Relaxed crystal structures

BaAl2SiTe6 (P1), relaxed in r2SCAN:
{"group": "P1", "cell": {"a": 7.158, "b": 7.349, "c": 7.009, "alpha": 105.04, "beta": 98.97, "gamma": 97}, "sites": [["Ba", "1a", 0, 0, 0], ["Si", "1a", 0.1375, 0.3949, 0.6269], ["Al", "1a", 0.5736, 0.1264, 0.4704], ["Al", "1a", 0.4336, 0.5384, 0.2179], ["Te", "1a", 0.3605, 0.663, 0.8952], ["Te", "1a", 0.8302, 0.3795, 0.7617], ["Te", "1a", 0.7066, 0.8099, 0.4474], ["Te", "1a", 0.531, 0.1988, 0.1234], ["Te", "1a", 0.0921, 0.4954, 0.3092], ["Te", "1a", 0.2277, 0.0667, 0.555]]}

BaBeSi2Te6 (P1), relaxed in r2SCAN:
{"group": "P1", "cell": {"a": 7.024, "b": 6.928, "c": 7.044, "alpha": 98.4, "beta": 100.92, "gamma": 100.57}, "sites": [["Ba", "1a", 0, 0, 0], ["Be", "1a", 0.1594, 0.4544, 0.5706], ["Si", "1a", 0.5735, 0.1836, 0.4339], ["Si", "1a", 0.4132, 0.605, 0.1456], ["Te", "1a", 0.3798, 0.7287, 0.8278], ["Te", "1a", 0.8543, 0.3961, 0.698], ["Te", "1a", 0.7019, 0.8623, 0.3801], ["Te", "1a", 0.5262, 0.2762, 0.0944], ["Te", "1a", 0.0898, 0.5505, 0.2464], ["Te", "1a", 0.2461, 0.1292, 0.5286]]}

BaBeSi2Te6 (P1), relaxed in PBEsol:
{"group": "P1", "cell": {"a": 6.855, "b": 6.813, "c": 6.893, "alpha": 98.73, "beta": 101.03, "gamma": 100.52}, "sites": [["Ba", "1a", 0, 0, 0], ["Be", "1a", 0.173, 0.4634, 0.581], ["Si", "1a", 0.5877, 0.1901, 0.4413], ["Si", "1a", 0.4285, 0.6116, 0.1555], ["Te", "1a", 0.3986, 0.745, 0.8352], ["Te", "1a", 0.8687, 0.4105, 0.7168], ["Te", "1a", 0.7281, 0.8684, 0.3966], ["Te", "1a", 0.5323, 0.2723, 0.0907], ["Te", "1a", 0.0935, 0.5544, 0.2517], ["Te", "1a", 0.2523, 0.131, 0.537]]}

BaGa2GeTe6 (P1), relaxed in r2SCAN:
{"group": "P1", "cell": {"a": 7.17, "b": 7.235, "c": 7.08, "alpha": 101.62, "beta": 98.55, "gamma": 98.66}, "sites": [["Ba", "1a", 0, 0, 0], ["Ge", "1a", 0.1455, 0.4098, 0.5883], ["Ga", "1a", 0.5778, 0.1337, 0.4354], ["Ga", "1a", 0.4376, 0.5548, 0.167], ["Te", "1a", 0.3687, 0.6919, 0.8484], ["Te", "1a", 0.8297, 0.3709, 0.7276], ["Te", "1a", 0.7168, 0.8178, 0.3878], ["Te", "1a", 0.5273, 0.2131, 0.0902], ["Te", "1a", 0.0927, 0.5081, 0.2548], ["Te", "1a", 0.2347, 0.071, 0.5305]]}

BaBeGe2Te6 (P1), relaxed in r2SCAN:
{"group": "P1", "cell": {"a": 7.051, "b": 7.04, "c": 7.049, "alpha": 99.38, "beta": 100.11, "gamma": 99.81}, "sites": [["Ba", "1a", 0, 0, 0], ["Be", "1a", 0.1545, 0.4448, 0.5712], ["Ge", "1a", 0.5737, 0.1724, 0.4355], ["Ge", "1a", 0.4164, 0.5928, 0.1442], ["Te", "1a", 0.3697, 0.7197, 0.8197], ["Te", "1a", 0.8557, 0.3934, 0.7057], ["Te", "1a", 0.7148, 0.8503, 0.3791], ["Te", "1a", 0.5211, 0.2512, 0.0824], ["Te", "1a", 0.0846, 0.5388, 0.251], ["Te", "1a", 0.2354, 0.1206, 0.532]]}

BaAg2Te2 (I4/mmm), relaxed in r2SCAN:
{"group": "I4/mmm", "cell": {"a": 4.422, "c": 15.135}, "sites": [["Ba", "2a", 0, 0, 0], ["Ag", "4d", 0, 0.5, 0.25], ["Te", "4e", 0, 0, 0.3748]]}

Li4BaTe3 (P4/mmm), relaxed in r2SCAN:
{"group": "P4/mmm", "cell": {"a": 4.474, "c": 10.654}, "sites": [["Ba", "1a", 0, 0, 0], ["Te", "1b", 0, 0, 0.5], ["Te", "2h", 0.5, 0.5, 0.186], ["Li", "4i", 0, 0.5, 0.3448]]}

BaTe (Pm-3m), relaxed in r2SCAN:
{"group": "Pm-3m", "cell": {"a": 4.244}, "sites": [["Ba", "1a", 0, 0, 0], ["Te", "1b", 0.5, 0.5, 0.5]]}

Li4BaMgTe4 (I-4m2), relaxed in r2SCAN:
{"group": "I-4m2", "cell": {"a": 4.466, "c": 28.121}, "sites": [["Ba", "2a", 0, 0, 0], ["Mg", "2c", 0, 0.5, 0.25], ["Te", "4e", 0, 0, 0.1896], ["Te", "4e", 0, 0, 0.4294], ["Li", "4f", 0, 0.5, 0.1288], ["Li", "4f", 0, 0.5, 0.8668]]}

Na2Li2BaTe3 (P4mm), relaxed in r2SCAN:
{"group": "P4mm", "cell": {"a": 4.612, "c": 11.183}, "sites": [["Ba", "1a", 0, 0, 0], ["Te", "1b", 0.5, 0.5, 0.1776], ["Na", "2c", 0.5, 0, 0.359], ["Te", "1a", 0, 0, 0.5381], ["Li", "2c", 0.5, 0, 0.6781], ["Te", "1b", 0.5, 0.5, 0.8271]]}

BaHfTe3 (P63/mmc), relaxed in r2SCAN:
{"group": "P6_3/mmc", "cell": {"a": 7.799, "c": 6.662}, "sites": [["Ba", "2d", "1/3", "2/3", 0.75], ["Hf", "2a", 0, 0, 0], ["Te", "6h", 0.1734, 0.3468, 0.25]]}

Li4BaTe3 (R-3m), relaxed in r2SCAN:
{"group": "R-3m", "cell": {"a": 4.732, "c": 35.258}, "sites": [["Ba", "3a", 0, 0, 0], ["Te", "3b", 0, 0, 0.5], ["Te", "6c", 0, 0, 0.2723], ["Li", "6c", 0, 0, 0.4201], ["Li", "6c", 0, 0, 0.1922]]}

Li4BaTe3 (Cmcm), relaxed in r2SCAN:
{"group": "Cmcm", "cell": {"a": 4.622, "b": 14.894, "c": 12.783}, "sites": [["Ba", "4c", 0, 0.7937, 0.25], ["Te", "4c", 0, 0.0989, 0.25], ["Te", "8f", 0, 0.3631, 0.0615], ["Li", "8f", 0, 0.1751, 0.0473], ["Li", "8f", 0, 0.5386, 0.1263]]}
